Relaxed surfaces of H2Si5Ge2 (Pm)

Miller indices refer to the conventional cell with roughly a = 20.2 Å, b = 3.9 Å, c = 20.8 Å, beta = 92.3°. A slab's termination, or an adsorbate's site, needn't be the most stable one. Unless it was free, the lattice is the bulk crystal's, which may come from another functional.

A (001) slab (16 Ge, 16 H and 40 Si atoms), relaxed in r2SCAN+D4 with the first 47 atoms held:
72
Lattice="3.8845 0 0 0 20.1769 0 0 0 33.7405" pbc="T T F"
Si 0 15.366 11.511
H 0 16.85 11.569
Ge 1.942 12.087 11.749
Si 0 8.737 11.911
H 1.942 6.252 12.25
Ge 1.942 14.421 12.496
Si 0 10.983 12.582
Si 1.942 7.676 12.701
H 0 17.935 13.545
H 1.942 1.034 13.555
H 0 4.383 13.559
Ge 1.942 14.493 14.942
Si 1.942 7.711 15.044
Ge 0 11.075 14.972
Si 0 17.887 15.036
Si 1.942 1.04 15.05
Si 0 4.382 15.053
Si 0 13.348 15.747
Si 1.942 3.272 15.799
Si 0 6.611 15.815
Si 1.942 9.942 15.792
Si 1.942 16.759 15.753
Si 0 20.11 15.803
Si 1.942 3.264 18.145
Si 1.942 9.979 18.132
Si 0 13.35 18.096
Si 1.942 16.722 18.101
Si 0 20.088 18.144
Si 0 6.618 18.158
Ge 0 8.866 18.947
Ge 1.942 12.229 18.912
Ge 0 15.596 18.899
Ge 1.942 18.958 18.934
Ge 0 2.148 18.955
Ge 1.942 5.499 18.959
Ge 0 15.597 21.346
Ge 0 2.145 21.398
Ge 1.942 5.499 21.4
Ge 0 8.87 21.391
Ge 1.942 12.229 21.364
Ge 1.942 18.957 21.379
Si 1.942 1.02 22.195
Si 0 4.383 22.211
Si 1.942 7.744 22.189
Si 0 11.116 22.19
Si 1.942 14.477 22.15
Si 0 17.833 22.176
H 0 11.757 6.92
Si 0 11.328 8.348
H 0 9.842 8.36
H 1.942 13.634 9.003
Si 1.942 12.181 9.343
H 0 14.978 10.074
H 0 8.687 10.419
Si 1.942 1.02 24.541
Si 1.942 7.751 24.536
Si 0 11.118 24.534
Si 1.942 14.478 24.499
Si 0 17.833 24.522
Si 0 4.386 24.556
Si 1.942 3.261 25.293
Si 0 6.633 25.286
Si 1.942 9.995 25.274
Si 0 13.366 25.253
Si 1.942 16.712 25.26
Si 0 20.072 25.276
H 0 13.388 26.748
H 1.942 3.252 26.788
H 0 6.643 26.781
H 1.942 9.999 26.77
H 1.942 16.7 26.755
H 0 20.059 26.772
